Relaxed surfaces of Zn10Ni3O16 (C2/m)

Miller indices refer to the conventional cell with roughly a = 24.7 Å, b = 5.9 Å, c = 8.5 Å, beta = 110.0°. A slab's termination, or an adsorbate's site, needn't be the most stable one. Unless it was free, the lattice is the bulk crystal's, which may come from another functional.

A (310) slab (18 Ni, 96 O and 60 Zn atoms), relaxed in r2SCAN with the first 65 atoms held:
174
Lattice="8.4691 0 0 4.2435 14.6427 0 0 0 28.0118" pbc="T T F"
O 4.255 7.766 11.265
Zn 10.594 7.611 11.417
O 8.47 7.505 11.594
O 6.598 5.549 11.704
Ni 8.478 5.606 11.747
O 1.889 5.663 11.791
O 8.486 3.707 11.901
Zn 6.362 3.6 12.078
O 4.232 3.445 12.23
O 2.343 1.458 12.31
Ni 4.196 1.536 12.369
O 6.069 1.521 12.358
O 8.498 14.276 12.547
Zn 5.41 6.758 12.631
Zn 6.312 14.175 12.67
Zn 10.648 14.166 12.664
Zn 4.265 12.031 12.931
O 6.572 12.029 12.93
O 10.372 12.037 12.936
O 4.236 14.067 12.868
O 4.232 9.997 13.009
Zn 6.418 9.905 13.139
Zn 10.551 9.913 13.146
Zn 8.469 12.222 13.078
Zn 1.161 2.662 13.233
O 8.495 9.742 13.295
Ni 8.437 7.866 13.481
O 10.311 7.88 13.491
O 8.47 5.951 13.621
O 6.579 7.961 13.553
Zn 2.125 5.807 13.77
O 4.255 5.701 13.959
O 6.121 3.735 14.056
Ni 4.243 3.799 14.104
O 4.232 1.897 14.25
O 2.366 3.862 14.153
Zn 6.362 1.79 14.439
O 8.486 1.647 14.588
O 6.151 14.279 14.655
Ni 4.293 14.373 14.728
O 10.888 14.36 14.717
O 4.236 12.498 14.914
Zn 7.326 4.935 14.976
Zn 4.261 10.017 15.13
Zn 6.312 12.335 15.07
Zn 10.648 12.326 15.063
O 8.498 12.242 15.199
O 8.495 8.173 15.34
O 6.159 10.211 15.279
Zn 8.466 10.209 15.277
O 10.828 10.203 15.273
Zn 6.418 8.065 15.538
Zn 10.551 8.074 15.545
Zn 3.077 0.839 15.578
O 4.232 7.964 15.661
Ni 4.291 6.061 15.839
O 2.418 6.076 15.85
O 6.144 6.139 15.899
O 4.255 4.152 15.979
Zn 2.125 3.997 16.131
O 8.47 3.89 16.308
O 6.598 1.934 16.418
O 1.889 2.048 16.505
Ni 8.478 1.991 16.461
O 8.486 0.093 16.614
O 6.646 8.866 6.935
O 10 9.327 7.06
Zn 6.263 6.977 7.336
Ni 8.436 8.812 7.347
O 8.294 7.066 7.473
O 2.352 4.975 7.551
O 4.221 6.878 7.641
O 5.983 5.006 7.689
O 4.164 3.182 7.784
Zn 2.076 3.091 7.945
Ni 4.128 5.04 7.859
Zn 6.302 3.095 7.97
O 8.455 2.98 8.141
O 2.309 0.924 8.172
O 6.128 1.047 8.206
Zn 8.378 1.054 8.202
Zn 4.208 1.198 8.257
Zn 5.85 9.936 8.265
O 4.165 13.806 8.318
Zn 10.653 13.502 8.439
Zn 6.227 13.602 8.373
Zn 9.716 6.215 8.473
O 8.579 13.376 8.509
O 6.592 11.681 8.626
Zn 10.744 9.502 8.849
Ni 8.46 11.55 8.832
O 10.284 11.501 8.837
O 8.307 9.637 8.97
O 4.288 9.278 9.25
O 6.103 7.312 9.385
Ni 4.233 7.366 9.422
O 2.354 7.52 9.406
O 4.19 5.476 9.636
Zn 6.44 5.381 9.694
O 1.9 3.218 9.939
O 8.517 5.223 9.891
O 6.647 3.322 10.021
Ni 8.516 3.315 10.022
Zn 2.088 1.28 10.324
Zn 6.358 1.302 10.323
O 8.451 1.449 10.262
Zn 7.301 8.461 10.374
Zn 4.231 13.789 10.421
O 4.237 1.24 10.493
Zn 8.488 13.869 10.517
O 6.168 13.806 10.559
O 10.77 13.816 10.597
O 8.427 11.84 10.66
Zn 6.355 11.743 10.76
Zn 10.582 11.688 10.836
Zn 3.03 4.38 10.938
O 4.243 11.584 10.94
Ni 4.285 9.677 11.13
O 10.893 9.689 11.125
O 6.148 9.8 11.14
Zn 6.357 0.007 16.847
O 8.519 14.462 16.912
O 6.604 12.422 17.109
Ni 8.473 12.558 17.078
O 10.343 12.551 17.064
Zn 5.441 3.193 17.289
O 8.501 10.661 17.27
Zn 6.382 10.428 17.373
Zn 10.588 10.521 17.414
O 4.3 10.355 17.538
O 6.588 8.42 17.638
O 10.442 8.426 17.626
O 4.258 6.34 17.716
Zn 4.218 8.339 17.724
Zn 8.517 8.364 17.782
Zn 5.329 13.773 17.812
Zn 2.142 6.275 17.911
Zn 6.391 6.289 17.886
O 8.506 6.15 17.958
O 1.84 4.271 18.174
Ni 8.443 4.262 18.179
O 8.456 2.364 18.318
O 6.588 4.353 18.279
Zn 2.085 2.207 18.482
O 4.292 2.078 18.588
O 2.385 0.194 18.814
Ni 4.246 0.175 18.802
O 6.172 0.024 18.898
O 8.451 12.952 18.953
Zn 10.904 12.827 19.136
O 4.571 12.535 19.216
Ni 4.299 10.693 19.334
O 10.966 10.899 19.403
Zn 6.682 12.344 19.42
O 6.139 10.51 19.582
O 4.062 8.879 19.716
Zn 10.575 8.646 19.816
Zn 6.547 8.654 19.835
O 8.632 8.398 19.908
Zn 7.381 1.211 19.954
Zn 4.369 6.291 19.969
O 2.45 6.465 20.015
Zn 8.412 6.512 20.02
O 6.234 6.742 20.02
O 8.48 4.585 20.077
Zn 2.157 4.525 20.238
Zn 6.495 4.251 20.271
Ni 4.362 2.49 20.376
O 2.514 2.666 20.48
O 4.492 4.34 20.46
O 4.087 0.65 20.604
O 6.13 2.408 20.719
O 0.267 0.312 20.814
Zn 2.028 0.747 20.765

A (310) slab (18 Ni, 96 O and 60 Zn atoms), relaxed in r2SCAN with the first 68 atoms held:
174
Lattice="8.4691 0 0 4.2435 14.6427 0 0 0 28.0413" pbc="T T F"
Zn 2.175 4.266 11.263
Zn 6.308 4.275 11.27
Zn 11.546 11.683 11.303
O 8.458 4.165 11.386
O 1.9 2.34 11.624
O 6.644 2.277 11.575
Ni 8.517 2.263 11.564
O 8.481 0.353 11.704
Zn 6.351 0.198 11.856
O 4.226 0.091 12.033
O 6.598 12.778 12.142
Ni 8.478 12.835 12.186
O 10.358 12.892 12.23
O 8.486 10.937 12.339
Zn 6.362 10.83 12.516
O 10.812 8.688 12.748
O 4.232 10.675 12.668
Ni 4.196 8.765 12.808
O 6.069 8.751 12.797
O 4.255 6.863 12.986
Zn 2.069 6.762 13.109
Zn 6.405 6.753 13.103
Zn 5.41 13.987 13.069
O 8.462 6.653 13.307
O 8.458 2.584 13.448
O 2.328 4.615 13.368
O 6.128 4.624 13.375
Zn 8.49 4.617 13.37
Zn 4.225 4.809 13.517
Zn 2.175 2.492 13.577
Zn 6.308 2.5 13.584
O 4.251 2.329 13.733
Zn 9.63 9.891 13.671
Ni 4.194 0.453 13.92
O 6.068 0.467 13.93
O 2.336 0.548 13.992
O 8.47 13.18 14.059
Zn 10.594 13.037 14.208
O 4.255 12.93 14.398
Ni 4.243 11.028 14.543
O 6.121 10.964 14.494
O 10.836 11.091 14.592
O 4.232 9.126 14.688
Zn 6.362 9.019 14.877
O 8.486 8.876 15.026
O 10.377 6.865 15.094
O 6.645 6.947 15.156
Ni 8.519 6.96 15.166
O 8.462 5.085 15.352
Zn 7.326 12.165 15.415
Zn 2.069 4.922 15.508
Zn 6.405 4.913 15.501
Zn 8.487 2.604 15.569
O 4.255 4.829 15.638
O 1.915 2.798 15.718
Zn 4.222 2.796 15.716
O 6.584 2.79 15.711
O 4.251 0.76 15.779
Zn 2.175 0.652 15.977
Zn 6.308 0.661 15.983
Zn 3.077 8.069 16.016
O 8.458 0.551 16.1
Ni 4.291 13.291 16.278
O 10.888 13.305 16.289
O 6.144 13.368 16.338
O 4.255 11.381 16.418
Zn 10.594 11.226 16.57
O 8.47 11.119 16.747
O 8.192 3.686 7.136
Zn 6.412 3.4 7.247
O 4.385 3.541 7.396
O 2.339 1.663 7.459
O 5.911 1.555 7.605
Ni 4.13 1.703 7.749
Zn 6.319 14.371 7.853
O 8.27 14.521 7.896
O 10.873 12.271 7.954
Zn 1.135 3.005 8.118
O 6.037 12.289 8.115
O 4.306 14.158 8.075
O 4.195 10.461 8.224
Ni 4.186 12.321 8.271
Zn 6.318 10.352 8.411
Zn 10.569 10.405 8.398
O 10.783 8.168 8.625
O 8.484 10.245 8.576
O 6.123 8.317 8.656
Zn 8.467 8.315 8.652
Zn 4.207 8.461 8.71
Zn 9.733 13.604 8.698
Zn 2.03 6.176 8.802
O 8.399 6.433 8.763
O 4.363 5.963 8.893
Zn 6.41 6.16 8.867
O 2.325 4.269 9.101
Ni 4.222 4.107 9.172
O 6.087 4.08 9.246
Zn 6.442 1.949 9.487
O 4.201 2.203 9.49
O 8.513 1.851 9.719
O 6.622 0.005 9.896
O 6.125 14.536 9.867
Ni 4.274 14.607 9.876
Zn 6.484 12.621 10.128
O 4.262 12.692 10.058
O 8.534 12.47 10.332
O 10.392 10.465 10.382
O 6.663 10.565 10.456
Ni 8.534 10.57 10.46
Zn 3.068 1.102 10.749
O 8.468 8.715 10.702
Zn 8.481 6.263 10.811
Zn 6.396 8.52 10.764
Zn 10.547 8.509 10.77
Zn 4.226 6.441 10.935
O 4.247 8.457 10.934
O 4.209 4.451 11.046
O 1.937 6.392 11.016
O 6.552 6.406 11.031
O 6.596 9.168 16.896
Ni 8.485 9.242 16.902
O 8.433 7.358 17.033
O 10.37 9.245 17.044
Zn 6.313 7.215 17.212
O 4.251 7.015 17.278
O 2.36 5.026 17.547
Ni 4.23 5.127 17.511
O 6.102 5.137 17.496
O 4.264 3.232 17.701
Zn 5.391 10.454 17.705
Zn 2.124 3.052 17.825
Zn 6.369 3.109 17.815
O 8.512 2.958 17.963
Zn 8.473 0.945 18.14
O 2.318 1.03 18.088
O 6.188 1.018 18.061
Zn 4.254 1.011 18.185
Zn 9.566 6.408 18.207
O 4.255 13.582 18.162
Zn 6.364 13.526 18.34
Zn 10.614 13.539 18.326
O 8.466 13.399 18.376
Ni 8.436 11.542 18.625
O 10.287 11.558 18.596
O 6.564 11.576 18.748
O 8.478 9.61 18.77
O 4.335 9.23 19.071
Zn 10.542 9.281 19.089
Ni 4.251 7.365 19.18
O 6.15 7.276 19.314
O 4.272 5.489 19.377
O 2.414 7.287 19.42
Zn 6.622 5.399 19.521
O 8.715 5.19 19.639
Zn 6.934 8.97 19.729
Ni 8.527 3.316 19.776
O 6.705 3.455 19.847
Zn 2.423 5.075 19.876
O 1.896 3.197 20.012
O 8.332 1.477 20.149
Zn 6.301 1.4 20.206
O 4.352 1.08 20.318
Zn 2.313 1.303 20.258
Zn 8.559 13.834 20.435
O 10.813 13.814 20.447
O 8.473 11.905 20.502
Zn 4.281 13.772 20.483
O 6.202 14.002 20.48
Ni 4.334 10.072 20.726
Zn 10.609 11.839 20.66
O 11.024 10.009 20.843
Zn 6.424 11.827 20.783
O 6.098 9.911 21.098
O 4.403 11.856 21.126

A (10-1) slab (18 Ni, 96 O and 60 Zn atoms), relaxed in r2SCAN with the first 58 atoms held:
174
Lattice="5.9402 0 0 0 23.2392 0 0 0 25.5762" pbc="T T F"
Ni 2.97 14.468 11.225
Ni 2.97 20.387 11.227
O 1.693 1.41 11.279
O 4.247 1.41 11.279
Ni 2.97 2.845 11.313
O 1.681 4.221 11.257
O 4.259 4.221 11.257
Zn 2.97 5.798 11.287
Zn 0 6.057 11.284
O 1.671 7.364 11.256
O 4.269 7.364 11.256
Ni 2.97 8.765 11.316
O 1.697 10.195 11.281
O 4.243 10.195 11.281
Ni 2.97 11.616 11.27
O 1.697 13.037 11.259
O 4.243 13.037 11.259
O 1.671 15.869 11.285
O 4.269 15.869 11.285
Zn 0 17.176 11.256
Zn 2.97 17.435 11.254
O 1.681 19.012 11.283
O 4.259 19.012 11.283
O 1.693 21.822 11.261
O 4.247 21.822 11.261
Ni 2.97 23.236 11.27
Zn 0 1.428 12.423
Zn 0 10.164 12.436
O 2.97 11.695 13.147
O 2.97 14.485 13.098
O 2.97 20.369 13.101
O 2.97 2.963 13.171
O 0 5.811 13.181
O 2.97 8.666 13.168
O 0 17.408 13.16
O 2.97 23.163 13.15
Zn 1.458 4.253 13.334
Zn 4.482 4.253 13.334
Zn 1.459 18.965 13.34
Zn 4.482 18.965 13.34
Zn 1.512 7.357 13.442
Zn 4.428 7.357 13.442
Zn 1.482 13.005 13.389
Zn 4.458 13.005 13.389
Zn 1.511 15.884 13.435
Zn 4.429 15.884 13.435
Zn 1.488 21.844 13.386
Zn 4.452 21.844 13.386
O 0 2.944 13.607
O 2.97 5.799 13.594
O 0 8.647 13.604
O 0 11.686 13.625
O 2.97 17.441 13.616
O 0 23.154 13.628
O 0 14.48 13.674
O 0 20.365 13.678
Zn 2.97 1.446 14.339
Zn 2.97 10.181 14.352
O 1.192 4.265 6.932
O 4.748 4.265 6.932
Zn 0 5.907 6.886
Zn 0 17.338 6.905
Zn 2.97 4.496 6.982
O 1.228 7.443 7.024
O 4.712 7.443 7.024
O 1.227 15.79 7.011
O 4.713 15.79 7.011
O 1.198 18.97 6.958
O 4.742 18.97 6.958
O 1.177 1.4 7.06
O 4.763 1.4 7.06
Ni 0 2.79 7.063
Ni 0 8.81 7.13
O 1.181 10.246 7.108
O 4.759 10.246 7.108
Zn 2.97 18.57 7.062
O 1.221 21.812 7.087
O 4.72 21.812 7.087
O 1.22 13.036 7.161
O 4.72 13.036 7.161
Ni 0 14.44 7.217
Ni 0 20.439 7.154
Ni 0 23.218 7.218
Ni 0 11.641 7.271
Zn 2.97 13.062 8.099
Zn 2.97 21.802 8.137
O 0 2.919 8.895
O 2.97 5.684 8.901
O 0 8.729 8.93
O 2.97 17.518 8.908
Zn 1.582 7.275 8.972
Zn 4.359 7.275 8.972
O 0 14.636 9.005
Zn 1.577 15.94 8.972
Zn 4.363 15.94 8.972
O 0 20.281 8.984
O 0 0.104 9.053
Zn 1.535 1.403 9.124
Zn 4.406 1.403 9.124
Zn 1.544 10.207 9.114
Zn 4.396 10.207 9.114
O 0 11.53 9.071
Zn 1.436 4.341 9.243
Zn 4.504 4.341 9.243
Zn 1.436 18.932 9.245
Zn 4.504 18.932 9.245
O 2.97 20.267 9.342
O 2.97 0.053 9.392
O 2.97 2.87 9.415
O 0 5.821 9.391
O 2.97 8.715 9.444
O 2.97 11.56 9.407
O 2.97 14.582 9.369
O 0 17.437 9.379
Zn 0 13.115 10.175
Zn 0 21.784 10.189
O 1.309 18.98 15.448
O 4.632 18.98 15.448
Ni 0 0.061 15.492
O 1.271 1.468 15.457
O 4.669 1.468 15.457
Ni 0 2.881 15.451
O 1.312 4.247 15.481
O 4.628 4.247 15.481
Zn 2.97 5.638 15.472
O 1.303 7.366 15.501
O 4.637 7.366 15.501
Ni 0 8.723 15.456
O 1.27 10.139 15.46
O 4.67 10.139 15.46
Ni 0 11.543 15.492
Ni 0 14.493 15.535
O 1.295 15.846 15.47
O 4.645 15.846 15.47
Zn 2.97 17.643 15.489
Ni 0 20.348 15.535
Zn 0 5.804 15.56
O 1.24 13.013 15.604
O 4.7 13.013 15.604
Zn 0 17.418 15.617
O 1.239 21.822 15.606
O 4.701 21.822 15.606
Zn 2.97 13.097 16.835
Zn 2.97 21.714 16.85
O 0 0.331 17.43
O 0 2.922 17.368
O 2.97 5.783 17.379
O 0 8.683 17.374
O 0 11.279 17.433
O 2.97 17.423 17.379
Zn 1.638 1.522 17.535
Zn 4.302 1.522 17.535
Zn 1.632 10.074 17.541
Zn 4.309 10.074 17.541
O 0 14.713 17.459
O 0 20.141 17.454
Zn 1.502 4.323 17.612
Zn 4.438 4.323 17.612
Zn 1.521 7.274 17.576
Zn 4.419 7.274 17.576
Zn 1.565 15.928 17.582
Zn 4.375 15.928 17.582
O 2.97 0.151 17.726
O 2.97 11.432 17.737
Zn 1.531 18.89 17.664
Zn 4.409 18.89 17.664
O 0 5.793 17.771
Zn 0 12.99 17.846
O 0 17.444 17.755
Zn 0 21.861 17.842
O 2.97 14.656 17.928
O 2.97 20.147 17.933
O 2.97 3.014 18.006
O 2.97 8.577 18.007
